Relaxed point defects in MgLu5SiAl5O18 (P21)

Each is one defect in a periodic cell, named by the atoms that it adds and removes. Nearby atoms may have rearranged, and its site needn't be the most stable one. Unless it was free, the lattice is the bulk crystal's, which may come from another functional.

One interstitial H atom (Al20HLu20Mg4O72Si4, net moment 1 μB), relaxed in r2SCAN with the lattice free:
121
Lattice="8.8847 5.2745 0.0031 -8.8735 5.2558 -0.0012 0.1672 -15.7931 12.4496" pbc="T T T"
Si -2.184 2.529 0
Si -2.148 7.831 0.004
O -0.513 2.371 0.574
H -1.66 4.953 0.598
O -4.947 5.381 0.592
O 3.951 5.389 0.591
O -0.46 7.662 0.551
O -6.89 3.763 1.033
O 1.997 3.764 1.014
O -2.659 3.956 1.019
O 6.455 4.138 0.978
Mg -0.737 0.235 1.058
Lu -5.198 2.309 1.111
Lu 3.677 2.3 1.103
Mg -0.196 5.684 1.214
O 1.7 1.039 1.372
O -2.788 1.533 1.362
O 1.728 6.297 1.377
O -2.859 6.901 1.358
Al -3.632 -0.034 2.037
Al 0.726 2.619 2.004
Al -8.139 2.72 2.021
Al -3.641 5.248 2.05
O -0.124 -1.009 2.608
O -0.064 4.219 2.635
O -4.563 3.708 2.709
O 4.361 3.701 2.677
Lu -2.109 -2.328 3.022
Lu -2.099 2.93 3.041
Lu 2.318 -0.295 3.057
O -4.815 1.061 3.067
O 4.074 1.063 3.083
O -0.365 1.603 3.132
O 8.533 1.604 3.074
Lu 2.345 4.919 3.059
O 2.017 2.74 3.447
O 1.981 -2.478 3.463
O -2.456 -0.148 3.483
O 6.437 -0.139 3.46
Al 3.756 -2.626 4.141
Al -0.678 0.011 4.097
Al 8.213 0.012 4.088
Al 3.781 2.624 4.138
O 1.092 -5.127 4.78
O -3.342 -2.793 4.774
O 5.531 -2.776 4.783
O 1.089 0.135 4.792
Lu 0.772 -2.954 5.243
O -0.962 -1.579 5.154
O 7.911 -1.564 5.161
O -5.403 -1.074 5.161
O 3.474 -1.064 5.192
Lu -3.657 0.309 5.247
Lu 5.228 0.306 5.238
Lu 0.774 2.309 5.227
O -1.251 -4.213 5.575
O 3.182 -3.698 5.588
O -1.258 1.048 5.598
O 3.193 1.564 5.59
Al 2.298 -5.271 6.229
Al -2.125 -2.643 6.212
Al 6.754 -2.633 6.223
Al 2.302 -0.004 6.238
O 1.428 -6.844 6.852
O -3.011 -6.337 6.855
O 1.428 -1.578 6.865
O -3.008 -1.076 6.857
Lu -0.598 -5.587 7.215
Lu -5.044 -2.335 7.205
Lu 3.835 -2.315 7.212
Lu -0.596 -0.325 7.231
O -7.742 -4.214 7.289
O 1.14 -4.206 7.292
O -3.294 -3.71 7.265
O 5.581 -3.697 7.28
O -0.914 -7.763 7.661
O -5.366 -5.421 7.67
O 3.519 -5.416 7.66
O -0.915 -2.508 7.661
Al -3.597 -5.277 8.307
Al 5.282 -5.269 8.314
Al 0.846 -7.887 8.356
Al 0.846 -2.621 8.366
O 2.624 -8.036 8.969
O -1.821 -5.145 8.998
O 7.046 -5.146 9.012
O 2.624 -2.761 8.974
O 0.522 -11.569 9.341
O -3.884 -6.858 9.349
O 0.556 -6.303 9.341
Lu 2.254 -10.214 9.414
Lu -2.137 -8.231 9.399
O 4.985 -6.842 9.368
Lu 2.285 -4.94 9.411
Lu -2.127 -2.966 9.406
O -4.21 -9.488 9.769
O 4.7 -9.474 9.755
O 0.284 -8.933 9.834
O 0.281 -3.67 9.839
Al -5.068 -7.923 10.401
Al 3.81 -7.932 10.4
Al -0.538 -5.277 10.442
Al -0.549 -10.521 10.48
O -1.541 -12.147 11.107
O 3.035 -11.537 11.06
O -1.517 -6.869 11.071
O 2.976 -6.28 11.086
Lu -3.502 -10.886 11.32
Lu 5.399 -10.877 11.315
Mg 0.834 -12.922 11.384
O -1.837 -9.371 11.369
O 7.083 -9.42 11.425
Mg 0.876 -7.636 11.351
O -6.291 -9.008 11.465
O 2.619 -9.004 11.465
O 0.748 -10.779 11.844
O -3.774 -7.776 11.828
O 5.102 -7.832 11.806
O 0.667 -5.517 11.897
Si -6.553 -10.562 12.437
Si 2.404 -10.578 12.406
